Relaxed structures: Pnma GeSe(001) on F-43m ZnTe(110)

2 cells of GeSe(001) on 3 of ZnTe(110), with [010] along [1-1-2]; the film is strained by −1.6% and −3.3% in the plane and +3.1% along its normal. The learned potential PET-MAD placed the film on the substrate, for up to three pairs of terminations. DFT then relaxed up to 6 Å on each side of the interface, with the rest of the substrate held and the rest of the film rigid, and the same atoms of each slab alone.

The interface (40 Ge, 40 Se, 27 Te and 27 Zn atoms), relaxed in r2SCAN+rVV10:
134
Lattice="4.303 6.0853 0 -8.606 6.0853 0 0 0 57.6" pbc="T T F"
Te -2.155 4.4 7.106
Te 2.148 4.4 7.106
Te -2.155 10.485 7.106
Zn -4.308 5.62 7.834
Zn -0.005 5.62 7.834
Zn -4.308 11.705 7.834
Zn -2.153 3.059 9.367
Zn 2.15 3.059 9.367
Zn -2.153 9.144 9.367
Te -0.003 1.528 9.471
Te -4.306 7.613 9.471
Te -0.003 7.614 9.471
Te -2.151 4.547 11.575
Te 2.152 4.547 11.575
Zn -4.302 6.075 11.618
Zn 0.001 6.075 11.618
Te -2.151 10.633 11.575
Zn -4.302 12.16 11.618
Te 0 1.521 13.741
Zn -2.151 3.043 13.741
Zn 2.151 3.043 13.741
Te -4.303 7.607 13.741
Te 0 7.607 13.741
Zn -2.151 9.128 13.741
Zn 0 0 15.892
Te -6.454 4.564 15.892
Te -2.151 4.564 15.892
Te 2.151 4.564 15.892
Zn -4.303 6.085 15.892
Zn 0 6.085 15.892
Te 0 1.521 18.044
Zn -2.151 3.043 18.044
Zn 2.151 3.043 18.044
Te -4.303 7.607 18.044
Te 0 7.607 18.044
Zn -2.151 9.128 18.044
Te -2.146 4.551 20.181
Te 2.138 4.571 20.191
Zn -4.303 6.058 20.157
Zn -0.009 6.102 20.213
Te -2.145 10.611 20.241
Zn -4.293 12.155 20.179
Te -0.01 1.524 22.327
Zn -2.186 3.027 22.331
Te -4.306 7.654 22.254
Zn 2.136 3.07 22.355
Te 0.004 7.569 22.413
Zn -2.121 9.157 22.491
Zn -4.462 5.74 23.942
Zn -4.296 11.707 23.969
Te -2.199 4.609 24.4
Zn 0.165 5.856 24.392
Te 2.24 4.283 24.646
Te -2.17 10.501 24.757
Ge -2.426 2.513 26.494
Ge -0.068 5.788 26.877
Se -0.44 3.503 27.775
Se -4.13 3.849 27.871
Se -2.002 6.9 27.957
Se 1.753 6.55 28.307
Ge -6.922 8.041 28.479
Ge -4.831 11.082 28.52
Ge -2.627 5.017 29.585
Ge -0.502 8.164 29.615
Se 0.332 0.661 30.174
Se 2.453 3.627 30.209
Se -4.657 6.449 30.259
Se -2.539 9.543 30.272
Ge -1.728 2.13 30.837
Ge 0.415 5.131 30.802
Ge -5.994 5.135 31.99
Ge -3.846 8.156 31.978
Se 1.769 6.467 32.491
Se -0.376 3.431 32.557
Se -3.979 3.695 32.662
Se -1.828 6.737 32.662
Ge -6.966 8.091 33.152
Ge -4.815 11.133 33.152
Ge -2.663 5.049 34.372
Ge -0.512 8.092 34.372
Se 0.322 0.652 34.861
Se 2.473 3.695 34.861
Se -4.68 6.462 35.023
Se -2.529 9.504 35.023
Ge -1.696 2.062 35.504
Ge 0.455 5.105 35.504
Ge -5.999 5.108 36.73
Ge -3.848 8.15 36.73
Se -0.375 3.419 37.212
Se 1.776 6.462 37.212
Se -3.979 3.695 37.374
Se -1.828 6.737 37.374
Ge -6.966 8.091 37.864
Ge -4.815 11.133 37.864
Ge -2.663 5.049 39.083
Ge -0.512 8.092 39.083
Se 0.322 0.652 39.572
Se 2.473 3.695 39.572
Se -4.68 6.462 39.735
Se -2.529 9.504 39.735
Ge -1.696 2.062 40.215
Ge 0.455 5.105 40.215
Ge -5.999 5.108 41.441
Ge -3.848 8.15 41.441
Se -0.375 3.419 41.924
Se 1.776 6.462 41.924
Se -3.979 3.695 42.085
Se -1.828 6.737 42.085
Ge -6.966 8.091 42.575
Ge -4.815 11.133 42.575
Ge -2.663 5.049 43.795
Ge -0.512 8.092 43.795
Se 0.322 0.652 44.284
Se 2.473 3.695 44.284
Se -4.68 6.462 44.446
Se -2.529 9.504 44.446
Ge -1.687 2.066 44.994
Ge 0.464 5.109 44.994
Ge -6.036 5.139 46.144
Ge -3.884 8.182 46.144
Se -0.354 3.408 46.688
Se 1.797 6.45 46.688
Se -3.997 3.703 46.825
Se -1.846 6.745 46.825
Ge -6.944 8.068 47.414
Ge -4.793 11.111 47.414
Ge -2.616 5.01 48.492
Ge -0.465 8.052 48.492
Se 0.201 0.734 49.084
Se 2.353 3.777 49.084
Se -4.699 6.48 49.068
Se -2.548 9.523 49.068
Ge -6.612 5.553 50.427
Ge -4.461 8.596 50.427

The strained slab of Pnma GeSe(001) alone (40 Ge and 40 Se atoms), relaxed in r2SCAN+rVV10:
80
Lattice="4.303 6.0853 0 -8.606 6.0853 0 0 0 38.4" pbc="T T F"
Ge -2.299 2.494 7.295
Ge -0.148 5.537 7.296
Se -4.109 3.773 8.605
Se -1.96 6.817 8.605
Se -0.413 3.442 8.69
Se 1.738 6.485 8.69
Ge -6.909 8.036 9.215
Ge -4.758 11.079 9.216
Ge -2.642 5.018 10.294
Ge -0.491 8.06 10.294
Se 0.327 0.637 10.896
Se 2.478 3.68 10.896
Se -4.661 6.444 10.973
Se -2.51 9.486 10.973
Ge -1.742 2.1 11.53
Ge 0.409 5.143 11.53
Ge -5.994 5.103 12.69
Ge -3.842 8.146 12.69
Se -0.381 3.419 13.229
Se 1.77 6.462 13.229
Se -3.982 3.682 13.396
Se -1.83 6.724 13.396
Ge -6.969 8.078 13.885
Ge -4.817 11.12 13.885
Ge -2.666 5.036 15.105
Ge -0.514 8.079 15.105
Se 0.319 0.639 15.594
Se 2.471 3.682 15.594
Se -4.683 6.449 15.757
Se -2.531 9.491 15.757
Ge -1.699 2.049 16.237
Ge 0.453 5.092 16.237
Ge -6.002 5.095 17.463
Ge -3.85 8.137 17.463
Se -0.378 3.406 17.946
Se 1.774 6.449 17.946
Se -3.982 3.682 18.107
Se -1.83 6.724 18.107
Ge -6.969 8.078 18.597
Ge -4.817 11.12 18.597
Ge -2.666 5.036 19.817
Ge -0.514 8.079 19.817
Se 0.319 0.639 20.305
Se 2.471 3.682 20.305
Se -4.683 6.449 20.468
Se -2.531 9.491 20.468
Ge -1.699 2.049 20.948
Ge 0.453 5.092 20.948
Ge -6.002 5.095 22.174
Ge -3.85 8.137 22.174
Se -0.378 3.406 22.657
Se 1.774 6.449 22.657
Se -3.982 3.682 22.819
Se -1.83 6.724 22.819
Ge -6.969 8.078 23.308
Ge -4.817 11.12 23.308
Ge -2.666 5.036 24.528
Ge -0.514 8.079 24.528
Se 0.319 0.639 25.017
Se 2.471 3.682 25.017
Se -4.683 6.449 25.18
Se -2.531 9.491 25.18
Ge -1.689 2.053 25.727
Ge 0.462 5.096 25.727
Ge -6.038 5.126 26.877
Ge -3.886 8.169 26.877
Se -0.357 3.395 27.421
Se 1.795 6.437 27.421
Se -4 3.69 27.558
Se -1.848 6.732 27.558
Ge -6.946 8.055 28.148
Ge -4.795 11.098 28.148
Ge -2.619 4.997 29.225
Ge -0.467 8.039 29.225
Se 0.199 0.721 29.817
Se 2.35 3.764 29.817
Se -4.702 6.467 29.801
Se -2.55 9.51 29.801
Ge -6.615 5.54 31.16
Ge -4.463 8.583 31.16
